Relaxed structures from a DFT study of C on S's site in free-standing monolayer SnS (puckered)

They can include metastable forms and reference structures, such as a clean host or a free molecule. Learned potentials proposed many of the starting structures, and made any amorphous part.

A slab (CS49Sn50, charge -1, net moment 1 μB), relaxed in HSE06:
100
Lattice="19.8228 0 0 0 22.1929 0 0 0 19" pbc="T T F"
Sn 0.416 4.141 7.599
Sn 3.854 0.122 7.738
Sn 19.813 0.068 7.66
Sn 15.946 4.363 7.712
Sn 7.848 4.4 7.791
Sn 11.935 4.37 7.789
Sn 3.923 4.561 7.768
Sn 0.033 8.879 7.793
Sn 15.887 8.867 7.812
Sn 19.792 17.697 7.759
Sn 3.975 17.756 7.824
Sn 11.862 22.142 7.771
Sn 15.857 22.104 7.765
Sn 7.884 22.156 7.789
Sn 4.004 8.947 7.863
Sn 7.971 8.933 7.876
Sn 11.908 8.87 7.855
Sn 0.002 13.319 7.86
Sn 3.994 13.33 7.881
Sn 15.85 13.335 7.888
Sn 7.953 13.373 7.931
Sn 11.919 13.389 7.934
Sn 7.931 17.783 7.873
Sn 11.896 17.753 7.881
Sn 15.866 17.844 7.898
S 1.971 20.436 7.882
S 17.938 2.678 7.96
S 13.927 2.633 8.124
S 9.899 2.689 8.144
S 17.879 7.138 8.098
S 17.809 20.325 8.126
S 5.957 20.408 8.145
S 13.812 20.364 8.135
S 5.853 2.687 8.155
S 9.922 7.135 8.2
S 13.888 7.144 8.169
S 2.039 7.186 8.187
S 5.989 7.216 8.208
S 1.997 11.608 8.241
S 17.839 11.595 8.231
S 1.996 15.997 8.201
S 17.819 16.027 8.247
S 9.876 20.432 8.203
S 5.974 11.597 8.285
S 13.884 11.6 8.274
S 9.939 11.659 8.298
S 5.925 16.049 8.285
S 9.905 15.981 8.26
S 13.902 16.06 8.307
S 1.669 2.073 8.566
C 0.545 1.092 9.605
S 0.083 4.769 10.102
S 15.916 4.85 10.229
S 4.019 0.306 10.292
S 15.851 0.275 10.259
S 7.875 0.511 10.3
S 11.894 0.462 10.276
S 7.909 4.874 10.31
S 11.93 4.863 10.303
S 4.002 4.958 10.285
S 15.889 9.31 10.343
S 0.016 9.352 10.316
S 0.018 18.231 10.276
Sn 1.901 19.918 10.319
Sn 18.572 2.218 10.404
S 11.91 9.339 10.38
S 3.978 9.37 10.395
S 7.979 9.392 10.403
S 3.966 13.804 10.398
S 15.871 13.816 10.411
S 19.821 13.804 10.378
S 7.928 18.228 10.376
S 11.875 18.245 10.38
S 3.877 18.341 10.358
S 15.875 18.332 10.435
S 7.918 13.846 10.452
S 11.917 13.847 10.456
Sn 14.015 2.095 10.635
Sn 17.934 6.503 10.578
Sn 17.803 20.074 10.625
Sn 5.856 2.237 10.665
Sn 9.917 2.206 10.655
Sn 1.992 6.564 10.678
Sn 9.937 6.579 10.693
Sn 13.955 6.57 10.668
Sn 5.97 6.668 10.714
Sn 17.856 11.048 10.736
Sn 1.977 15.541 10.726
Sn 9.909 19.961 10.731
Sn 5.946 20.109 10.673
Sn 13.893 20.138 10.689
Sn 13.91 11.042 10.767
Sn 1.98 11.082 10.752
Sn 5.975 11.1 10.793
Sn 9.964 11.106 10.8
Sn 5.948 15.55 10.797
Sn 17.84 15.531 10.76
Sn 9.926 15.624 10.783
Sn 13.886 15.577 10.812
Sn 1.673 0.497 11.401

A slab (CS49Sn50, charge -1, net moment 1 μB), relaxed in HSE06:
100
Lattice="19.8228 0 0 0 22.1929 0 0 0 19" pbc="T T F"
Sn 11.86 0.005 8.025
Sn 15.8 -0.001 7.967
Sn 11.915 13.248 8.041
Sn 7.948 17.669 7.999
Sn 11.88 17.705 8.007
Sn 15.836 17.724 8.001
Sn 19.802 17.826 8.044
Sn 4 22.13 7.992
Sn 19.809 4.337 8.098
Sn 3.951 4.436 8.076
Sn 7.918 4.439 8.087
Sn 11.921 4.447 8.104
Sn 15.891 8.827 8.115
Sn 0.008 8.85 8.127
Sn 3.949 8.882 8.117
Sn 7.932 8.894 8.102
Sn 11.928 8.851 8.105
Sn 7.938 13.311 8.071
Sn 15.874 13.28 8.071
Sn 19.82 13.323 8.096
Sn 3.946 13.362 8.104
Sn 3.981 17.738 8.115
Sn 7.901 22.163 8.053
Sn 15.971 4.333 8.179
Sn 19.793 22.163 8.179
S 17.779 20.455 8.315
S 2.003 2.674 8.391
S 5.939 2.699 8.437
S 9.914 2.719 8.441
S 9.95 11.519 8.426
S 5.997 15.925 8.375
S 9.935 15.941 8.398
S 13.869 15.985 8.403
S 17.835 16.04 8.419
S 1.922 16.059 8.446
S 1.989 20.43 8.37
S 5.961 20.385 8.406
S 13.821 20.442 8.352
S 9.899 20.455 8.397
S 13.905 2.696 8.466
S 1.982 7.124 8.499
S 9.913 7.144 8.478
S 13.915 7.089 8.483
S 17.87 7.113 8.522
S 5.949 7.163 8.478
S 13.915 11.534 8.461
S 1.977 11.599 8.491
S 5.909 11.61 8.468
S 17.85 11.561 8.475
S 17.924 2.554 8.604
C 0.177 0.391 10.306
S 3.968 0.387 10.5
S 15.847 0.354 10.489
S 11.894 0.472 10.545
S 7.964 18.173 10.51
S 11.874 18.22 10.511
S 15.79 18.244 10.513
S 19.736 18.423 10.532
S 7.916 0.477 10.562
S 0.025 4.843 10.614
S 3.981 4.903 10.594
S 7.924 4.909 10.606
S 11.904 4.904 10.622
S 11.916 9.339 10.612
S 15.879 9.333 10.628
S 0.012 9.369 10.64
S 3.962 9.379 10.627
S 7.923 9.402 10.611
S 7.967 13.742 10.566
S 11.918 13.757 10.551
S 15.863 13.814 10.579
S 19.794 13.829 10.6
S 3.923 13.904 10.612
S 4.084 18.026 10.612
S 15.887 4.865 10.673
Sn 1.809 1.946 10.865
Sn 5.886 2.17 10.944
Sn 9.9 2.196 10.949
Sn 9.894 15.47 10.928
Sn 13.857 15.521 10.927
Sn 17.827 15.566 10.937
Sn 5.885 15.693 10.931
Sn 5.893 19.839 10.932
Sn 9.892 19.933 10.909
Sn 13.823 20.001 10.881
Sn 17.699 20.001 10.854
Sn 1.403 20.693 10.851
Sn 18.228 1.627 11.031
Sn 13.949 2.144 10.965
Sn 1.98 6.581 11.009
Sn 5.931 6.643 10.987
Sn 9.919 6.637 10.989
Sn 13.92 6.619 11.001
Sn 17.883 6.565 11.033
Sn 1.983 11.11 11.004
Sn 5.948 11.139 10.983
Sn 9.921 11.133 10.955
Sn 13.89 11.06 10.984
Sn 17.848 11.089 10.995
Sn 1.951 15.632 10.966

A slab (CS49Sn50, charge -2), relaxed in HSE06:
100
Lattice="19.8228 0 0 0 22.1929 0 0 0 19" pbc="T T F"
Sn 3.945 4.422 8.032
Sn 11.911 13.248 8.025
Sn 7.94 17.64 8.027
Sn 11.872 17.692 8.03
Sn 15.829 17.761 8.014
Sn 3.961 21.988 8.007
Sn 15.842 22.109 7.969
Sn 11.87 22.185 8.034
Sn 16.005 4.285 8.148
Sn 19.796 4.287 8.053
Sn 7.912 4.437 8.062
Sn 11.94 4.436 8.084
Sn 15.894 8.83 8.07
Sn 0.007 8.862 8.082
Sn 3.945 8.906 8.081
Sn 7.929 8.925 8.073
Sn 11.931 8.878 8.074
Sn 15.866 13.313 8.052
Sn 3.936 13.422 8.1
Sn 7.926 13.351 8.073
Sn 19.812 13.365 8.078
Sn 19.774 17.883 8.06
Sn 7.895 22.148 8.068
Sn 0.026 22.157 8.101
Sn 3.906 17.83 8.163
S 2.015 2.668 8.314
S 5.944 2.703 8.408
S 9.915 2.721 8.423
S 13.91 2.685 8.449
S 1.986 7.149 8.446
S 13.921 7.099 8.433
S 5.945 7.19 8.435
S 9.906 7.175 8.433
S 9.961 11.507 8.389
S 13.918 11.544 8.429
S 17.849 11.597 8.436
S 5.891 11.652 8.44
S 6.034 15.889 8.39
S 9.936 15.917 8.429
S 13.848 15.981 8.407
S 17.803 16.051 8.399
S 5.999 20.333 8.439
S 13.8 20.409 8.365
S 17.752 20.375 8.397
S 9.901 20.459 8.415
S 17.873 7.128 8.47
S 1.969 11.642 8.459
S 1.909 16.101 8.458
S 2.104 20.242 8.511
S 17.927 2.523 8.591
C 0.2 0.289 10.247
S 15.84 0.321 10.475
S 3.986 0.374 10.491
S 11.897 0.484 10.546
S 3.976 4.916 10.548
S 11.922 13.721 10.541
S 7.987 18.161 10.541
S 11.866 18.21 10.531
S 15.758 18.211 10.534
S 7.913 0.491 10.566
S 0.032 4.86 10.564
S 7.925 4.938 10.571
S 11.904 4.929 10.59
S 15.896 4.873 10.632
S 11.928 9.336 10.576
S 15.889 9.345 10.578
S 0.01 9.389 10.591
S 3.951 9.407 10.587
S 7.906 9.427 10.579
S 8.009 13.663 10.576
S 15.855 13.815 10.559
S 3.902 13.923 10.61
S 19.78 13.856 10.58
S 19.708 18.35 10.555
S 4.147 17.954 10.671
Sn 1.777 1.881 10.793
Sn 13.989 2.127 10.944
Sn 5.857 2.174 10.913
Sn 9.903 2.207 10.929
Sn 13.935 6.633 10.948
Sn 5.919 6.656 10.938
Sn 9.922 6.667 10.94
Sn 13.889 11.059 10.948
Sn 17.846 11.104 10.949
Sn 5.938 11.17 10.949
Sn 9.908 11.164 10.916
Sn 9.897 15.416 10.946
Sn 13.853 15.506 10.92
Sn 17.814 15.604 10.912
Sn 5.861 15.718 10.933
Sn 9.906 19.927 10.922
Sn 13.829 19.992 10.893
Sn 17.706 19.953 10.917
Sn 18.322 1.499 11.031
Sn 1.972 6.587 10.953
Sn 17.896 6.564 10.979
Sn 1.973 11.133 10.962
Sn 1.921 15.658 10.968
Sn 5.926 19.825 10.961
Sn 1.379 20.691 11.001

A slab (CS49Sn50, charge +2), relaxed in rev-vdW-DF2:
100
Lattice="20.2639 0 0 0 21.2164 0 0 0 19" pbc="T T F"
Sn 0.166 20.901 7.604
Sn 4.107 0.016 8.16
Sn 0.007 16.922 8.225
Sn 4.086 16.955 8.246
Sn 8.15 0.029 8.255
Sn 12.212 0.054 8.292
Sn 16.327 0.122 8.344
Sn 8.143 4.258 8.305
Sn 12.094 4.324 8.324
Sn 0.014 4.607 8.286
Sn 8.081 8.545 8.317
Sn 4.025 8.567 8.306
Sn 0 12.747 8.309
Sn 4.039 12.775 8.284
Sn 8.067 12.809 8.326
Sn 12.222 12.766 8.331
Sn 16.224 12.775 8.334
Sn 8.171 17.026 8.275
Sn 12.21 17.038 8.301
Sn 16.265 17.027 8.31
S 1.739 2.416 8.444
Sn 16.077 4.428 8.389
Sn 4.216 4.473 8.414
Sn 12.064 8.616 8.367
Sn 16.244 8.562 8.372
Sn 20.26 8.623 8.375
S 2.11 19.321 8.54
S 6.088 19.452 8.613
S 6.079 2.52 8.65
S 10.146 2.46 8.71
S 14.132 2.589 8.721
S 14.413 6.496 8.741
S 6.009 6.644 8.703
S 10.087 6.797 8.737
S 10.266 10.816 8.664
S 2.046 10.949 8.736
S 18.251 10.945 8.75
S 6.088 11.004 8.698
S 6.186 15.116 8.675
S 2.05 15.183 8.664
S 10.186 15.245 8.689
S 14.262 15.243 8.722
S 18.244 15.156 8.697
S 10.177 19.455 8.658
S 14.316 19.528 8.684
S 18.367 19.556 8.676
S 2.021 6.736 8.751
S 18.254 6.793 8.796
S 14.191 10.966 8.758
S 18.979 2.115 8.922
C 0.366 1.315 9.169
S 3.93 0.365 10.707
S 8.077 0.336 10.83
S 0.03 17.28 10.795
S 4.072 17.309 10.838
S 8.1 17.369 10.845
S 12.179 0.351 10.871
S 16.226 0.488 10.916
S 8.088 4.569 10.885
S 0.084 4.669 10.889
S 12.081 4.674 10.91
S 12.322 8.666 10.944
S 4.074 8.843 10.873
S 8.062 8.882 10.883
S 16.227 8.865 10.948
S 8.24 12.996 10.906
S 0.032 13.071 10.881
S 4.082 13.111 10.863
S 12.18 13.121 10.904
S 16.226 13.074 10.913
S 12.223 17.378 10.871
S 16.344 17.421 10.9
Sn 1.631 1.941 11.021
S 16.527 4.315 10.951
S 4.055 4.56 10.972
S 0.026 8.856 10.955
Sn 2.084 19.076 11.114
Sn 5.954 2.122 11.223
Sn 10.049 10.691 11.245
Sn 6.119 14.862 11.247
Sn 18.343 19.125 11.224
Sn 6.107 19.182 11.2
Sn 10.146 19.158 11.243
Sn 10.081 2.123 11.281
Sn 14.124 2.204 11.296
Sn 6.059 6.355 11.32
Sn 10.034 6.41 11.324
Sn 14.017 6.513 11.317
Sn 14.239 10.647 11.338
Sn 2.04 10.658 11.321
Sn 6.031 10.671 11.286
Sn 18.25 10.67 11.339
Sn 2.033 14.891 11.259
Sn 10.2 14.935 11.266
Sn 14.213 14.894 11.294
Sn 18.271 14.877 11.281
Sn 14.225 19.197 11.262
Sn 18.158 2.281 11.396
Sn 2.067 6.433 11.351
Sn 18.312 6.405 11.365

A slab (CS49Sn50, charge +1, net moment 1 μB), relaxed in rev-vdW-DF2:
100
Lattice="20.2639 0 0 0 21.2164 0 0 0 19" pbc="T T F"
Sn 0.039 0.081 7.549
Sn 0.017 4.362 7.733
Sn 16.215 0.035 7.829
Sn 4.055 0.151 7.833
Sn 16.168 4.353 7.839
Sn 20.23 16.939 7.787
Sn 8.122 0.082 7.906
Sn 12.161 0.058 7.871
S 18.281 2.592 7.919
Sn 8.162 4.315 7.944
Sn 12.185 4.271 7.907
Sn 12.164 8.535 7.929
Sn 16.198 8.55 7.871
Sn 20.252 8.567 7.919
Sn 20.254 12.746 7.892
Sn 4.054 12.759 7.914
Sn 12.123 12.787 7.931
Sn 16.183 12.776 7.896
Sn 4.055 17.008 7.867
Sn 12.153 17.048 7.906
Sn 8.105 17.051 7.902
Sn 16.214 17.056 7.908
S 2.038 19.493 7.941
Sn 4.014 8.54 7.965
Sn 8.113 8.522 7.971
Sn 8.071 12.786 7.955
Sn 4.137 4.411 8.145
S 14.21 2.48 8.239
S 18.234 6.745 8.232
S 2.031 15.2 8.24
S 14.196 19.449 8.22
S 6.04 19.52 8.215
S 18.315 19.502 8.221
S 10.152 2.479 8.302
S 6.087 2.568 8.345
S 5.974 6.607 8.327
S 10.125 6.739 8.33
S 14.174 6.739 8.288
S 2.004 6.757 8.349
S 2.034 10.964 8.312
S 6.069 10.953 8.337
S 10.077 10.965 8.29
S 14.154 10.988 8.295
S 18.214 10.976 8.288
S 10.114 15.226 8.277
S 18.228 15.199 8.266
S 6.047 15.256 8.32
S 14.204 15.261 8.289
S 10.113 19.485 8.265
S 1.721 2.251 8.469
C 0.766 1.17 9.499
Sn 19.001 2.09 10.315
S 20.182 4.585 10.34
S 16.297 0.338 10.38
S 4.138 0.375 10.411
S 12.203 0.357 10.441
S 16.236 4.561 10.421
S 16.195 8.845 10.444
S 0.012 17.334 10.368
Sn 1.919 19.06 10.43
S 8.087 0.391 10.483
S 8.121 4.602 10.524
S 12.177 4.588 10.481
S 4.025 8.817 10.546
S 8.071 8.817 10.526
S 12.145 8.861 10.503
S 20.235 8.874 10.49
S 4.05 13.098 10.485
S 8.08 13.133 10.53
S 12.129 13.116 10.499
S 16.189 13.118 10.472
S 20.252 13.081 10.462
S 8.086 17.383 10.458
S 12.172 17.382 10.467
S 16.281 17.42 10.494
S 3.928 17.47 10.466
S 4.018 4.603 10.685
Sn 14.341 2.126 10.813
Sn 18.207 6.37 10.812
Sn 2.006 14.879 10.824
Sn 18.213 14.864 10.842
Sn 10.143 19.156 10.846
Sn 18.198 19.215 10.767
Sn 6.07 19.269 10.811
Sn 14.222 19.266 10.811
Sn 6.121 2.248 10.916
Sn 10.198 2.154 10.871
Sn 2.012 6.395 10.912
Sn 6.072 6.399 10.938
Sn 10.178 6.388 10.904
Sn 14.236 6.354 10.859
Sn 6.052 10.635 10.905
Sn 10.123 10.638 10.869
Sn 14.184 10.642 10.866
Sn 18.21 10.642 10.867
Sn 1.992 10.654 10.89
Sn 6.078 14.892 10.884
Sn 14.145 14.914 10.856
Sn 10.113 14.97 10.855
Sn 1.791 0.691 11.451

A slab (CS49Sn50), relaxed in rev-vdW-DF2:
100
Lattice="20.2639 0 0 0 21.2164 0 0 0 19" pbc="T T F"
Sn 0.103 0.148 7.639
Sn 0.043 4.294 7.635
Sn 4.082 0.099 7.672
Sn 12.175 0.043 7.822
Sn 16.235 0.037 7.846
Sn 8.135 0.058 7.824
Sn 16.229 4.302 7.831
Sn 16.189 8.554 7.833
Sn 4.056 12.742 7.846
Sn 20.257 12.752 7.847
Sn 4.063 17 7.794
Sn 8.107 17.024 7.813
Sn 12.174 17.041 7.841
Sn 20.24 16.977 7.768
Sn 8.149 4.317 7.87
Sn 12.204 4.271 7.862
Sn 4.025 8.516 7.895
Sn 8.078 8.493 7.895
Sn 12.162 8.538 7.87
Sn 20.247 8.534 7.87
Sn 8.091 12.79 7.871
Sn 12.131 12.808 7.875
Sn 16.192 12.785 7.861
Sn 16.244 17.092 7.895
S 2.07 19.492 7.9
S 18.287 2.553 8.035
Sn 4.027 4.281 8.104
S 6.093 19.476 8.138
S 10.153 2.491 8.228
S 14.217 2.473 8.215
S 14.166 6.753 8.238
S 18.204 6.769 8.199
S 2.026 10.966 8.245
S 10.107 10.997 8.222
S 14.166 11.004 8.249
S 18.224 10.98 8.237
S 2.025 15.214 8.178
S 6.056 15.242 8.232
S 10.105 15.185 8.192
S 18.244 15.222 8.23
S 14.242 15.283 8.24
S 14.161 19.41 8.169
S 10.127 19.474 8.193
S 18.328 19.535 8.232
S 6.093 2.561 8.26
S 5.999 6.632 8.26
S 2.01 6.732 8.293
S 10.127 6.736 8.258
S 6.06 10.941 8.251
S 1.771 2.312 8.358
C 0.794 1.312 9.532
S 20.21 4.637 10.242
S 4.191 0.358 10.251
S 0.042 17.363 10.343
S 16.166 0.233 10.397
S 8.105 0.379 10.396
S 12.181 0.355 10.39
S 8.119 4.604 10.448
S 12.171 4.594 10.43
S 16.212 4.59 10.4
S 8.087 8.841 10.447
S 12.136 8.879 10.438
S 16.192 8.864 10.408
S 20.246 8.868 10.435
S 0 13.092 10.413
S 4.051 13.1 10.409
S 8.071 13.113 10.439
S 12.157 13.142 10.442
S 16.21 13.128 10.432
S 12.127 17.315 10.394
S 3.982 17.426 10.388
S 8.095 17.357 10.37
Sn 1.987 19.078 10.4
Sn 19.141 2.161 10.47
S 4.028 8.821 10.469
S 16.299 17.438 10.481
S 4.03 4.586 10.631
Sn 6.092 19.236 10.726
Sn 14.306 2.114 10.784
Sn 6.131 2.209 10.82
Sn 10.186 2.158 10.791
Sn 10.174 6.393 10.826
Sn 14.23 6.371 10.805
Sn 18.205 6.375 10.766
Sn 2.006 10.645 10.817
Sn 6.066 10.647 10.817
Sn 18.216 10.643 10.808
Sn 10.119 10.661 10.793
Sn 14.176 10.655 10.812
Sn 2.021 14.888 10.756
Sn 6.091 14.885 10.796
Sn 14.159 14.94 10.802
Sn 18.232 14.876 10.796
Sn 10.137 14.987 10.769
Sn 10.157 19.12 10.768
Sn 18.227 19.235 10.763
Sn 14.262 19.307 10.766
Sn 2.024 6.396 10.854
Sn 6.074 6.391 10.854
Sn 1.894 0.765 11.365

A slab (CS49Sn50, charge -1, net moment 1 μB), relaxed in rev-vdW-DF2:
100
Lattice="20.2639 0 0 0 21.2164 0 0 0 19" pbc="T T F"
Sn 4.053 0 7.981
Sn 8.091 0.043 8.028
Sn 12.14 0.054 8.015
Sn 16.183 0.052 7.971
Sn 20.261 4.226 8.03
Sn 4.048 4.294 8.021
Sn 12.165 12.741 8.027
Sn 8.095 12.791 8.048
Sn 16.215 12.753 8.048
Sn 8.099 16.983 8
Sn 12.145 17.007 8.009
Sn 16.192 17.002 7.995
Sn 20.239 17.051 8.007
Sn 16.28 4.231 8.122
Sn 8.095 4.29 8.051
Sn 12.175 4.301 8.066
Sn 0.003 8.509 8.088
Sn 4.043 8.54 8.075
Sn 12.174 8.527 8.068
Sn 16.23 8.494 8.079
Sn 8.109 8.551 8.057
Sn 4.033 12.802 8.062
Sn 20.257 12.777 8.061
Sn 4.028 17.037 8.08
Sn 20.24 0.043 8.181
S 2.058 2.496 8.34
S 18.207 19.478 8.338
S 6.072 2.486 8.393
S 10.134 2.504 8.403
S 14.204 2.494 8.423
S 2.022 6.722 8.445
S 10.129 6.739 8.427
S 14.217 6.699 8.435
S 6.092 6.765 8.425
S 10.17 10.948 8.396
S 2.018 10.984 8.439
S 6.044 10.999 8.421
S 14.206 10.95 8.428
S 18.238 10.97 8.438
S 1.976 15.249 8.404
S 6.113 15.174 8.367
S 10.142 15.19 8.38
S 14.183 15.22 8.394
S 18.223 15.223 8.384
S 2.034 19.436 8.389
S 6.091 19.436 8.371
S 10.13 19.474 8.377
S 14.16 19.461 8.352
S 18.306 2.401 8.505
S 18.258 6.708 8.473
C 0.194 0.398 10.348
S 4.052 0.305 10.536
S 16.219 0.301 10.53
S 8.094 0.373 10.586
S 12.166 0.371 10.578
S 0.022 4.528 10.6
S 4.081 4.611 10.584
S 8.101 4.604 10.615
S 12.163 4.604 10.629
S 12.169 8.841 10.624
S 16.225 8.835 10.642
S 0.007 8.859 10.649
S 4.048 8.867 10.636
S 8.099 8.897 10.617
S 8.136 13.063 10.594
S 12.169 13.095 10.587
S 16.206 13.116 10.607
S 20.245 13.126 10.618
S 4.008 13.172 10.62
S 4.117 17.232 10.622
S 8.115 17.331 10.558
S 12.146 17.351 10.564
S 16.181 17.358 10.562
S 20.186 17.441 10.556
S 16.225 4.567 10.671
Sn 1.84 1.958 10.888
Sn 5.995 19.096 10.947
Sn 10.108 19.136 10.943
Sn 18.14 19.14 10.909
Sn 14.156 19.181 10.928
Sn 1.476 19.735 10.914
Sn 18.665 1.667 11.01
Sn 6.011 2.141 10.956
Sn 14.259 2.132 10.98
Sn 10.117 2.156 10.965
Sn 2.031 6.327 11.002
Sn 18.26 6.306 11.029
Sn 6.064 6.403 10.986
Sn 10.138 6.402 10.988
Sn 14.222 6.381 11.003
Sn 14.184 10.62 10.994
Sn 18.245 10.644 11.003
Sn 2.02 10.659 11.003
Sn 6.076 10.689 10.986
Sn 10.115 10.7 10.97
Sn 10.095 14.877 10.951
Sn 14.161 14.893 10.962
Sn 18.224 14.92 10.955
Sn 2.001 14.987 10.973
Sn 5.985 15.038 10.957

A slab (CS49Sn50, charge -2), relaxed in rev-vdW-DF2:
100
Lattice="20.2639 0 0 0 21.2164 0 0 0 19" pbc="T T F"
Sn 8.088 0.03 8.036
Sn 12.148 0.039 8.022
Sn 20.242 4.173 8.016
Sn 4.043 4.278 8.008
Sn 8.091 4.283 8.046
Sn 12.163 12.727 8.035
Sn 8.092 16.95 8.023
Sn 12.153 16.992 8.026
Sn 16.201 17.024 8.01
Sn 20.211 17.075 8.006
Sn 4.023 21.13 7.989
Sn 16.223 21.212 7.966
Sn 0.003 0.036 8.079
Sn 16.307 4.191 8.124
Sn 12.192 4.291 8.068
Sn 0.001 8.503 8.083
Sn 4.039 8.543 8.07
Sn 12.172 8.541 8.068
Sn 16.226 8.478 8.073
Sn 8.111 8.567 8.058
Sn 4.024 12.831 8.076
Sn 8.073 12.823 8.061
Sn 16.21 12.764 8.055
Sn 20.249 12.789 8.069
Sn 3.948 17.098 8.12
S 2.073 2.49 8.276
S 6.081 2.484 8.376
S 10.136 2.501 8.397
S 14.203 2.482 8.421
S 2.027 6.73 8.423
S 14.222 6.692 8.426
S 6.094 6.777 8.411
S 10.125 6.754 8.417
S 10.19 10.921 8.402
S 14.208 10.946 8.434
S 2.012 10.998 8.436
S 6.031 11.02 8.422
S 18.239 10.979 8.434
S 6.162 15.116 8.393
S 10.148 15.169 8.403
S 14.174 15.207 8.406
S 18.205 15.214 8.389
S 1.956 15.263 8.426
S 6.113 19.404 8.382
S 14.147 19.435 8.362
S 18.179 19.419 8.415
S 10.133 19.47 8.384
S 18.293 2.378 8.52
S 18.257 6.71 8.458
S 2.121 19.306 8.486
C 0.188 0.301 10.263
S 4.073 0.285 10.532
S 16.204 0.266 10.517
S 8.096 0.371 10.588
S 12.167 0.369 10.58
S 0.028 4.529 10.585
S 4.082 4.606 10.573
S 8.105 4.613 10.605
S 12.159 4.609 10.626
S 12.188 8.819 10.622
S 16.231 8.831 10.634
S 0.006 8.861 10.64
S 4.046 8.875 10.629
S 8.087 8.903 10.616
S 8.18 13.007 10.612
S 12.175 13.075 10.596
S 16.203 13.108 10.61
S 20.239 13.129 10.623
S 3.992 13.177 10.632
S 8.129 17.321 10.577
S 12.143 17.339 10.575
S 16.163 17.334 10.575
S 20.163 17.39 10.554
S 16.228 4.558 10.669
S 4.173 17.172 10.663
Sn 1.806 1.891 10.825
Sn 5.99 2.13 10.935
Sn 10.118 19.125 10.946
Sn 14.17 19.175 10.935
Sn 18.732 1.547 11.034
Sn 14.287 2.111 10.971
Sn 10.119 2.152 10.954
Sn 2.021 6.308 10.976
Sn 18.27 6.28 11.012
Sn 6.057 6.397 10.967
Sn 10.14 6.409 10.973
Sn 14.227 6.379 10.99
Sn 14.184 10.605 10.994
Sn 18.242 10.639 10.994
Sn 2.017 10.661 10.994
Sn 6.068 10.697 10.98
Sn 10.108 10.706 10.969
Sn 10.11 14.849 10.967
Sn 14.168 14.884 10.967
Sn 18.224 14.936 10.958
Sn 1.977 14.999 10.99
Sn 5.979 15.034 10.97
Sn 6.01 19.09 10.957
Sn 18.152 19.111 10.974
Sn 1.43 19.737 11.021
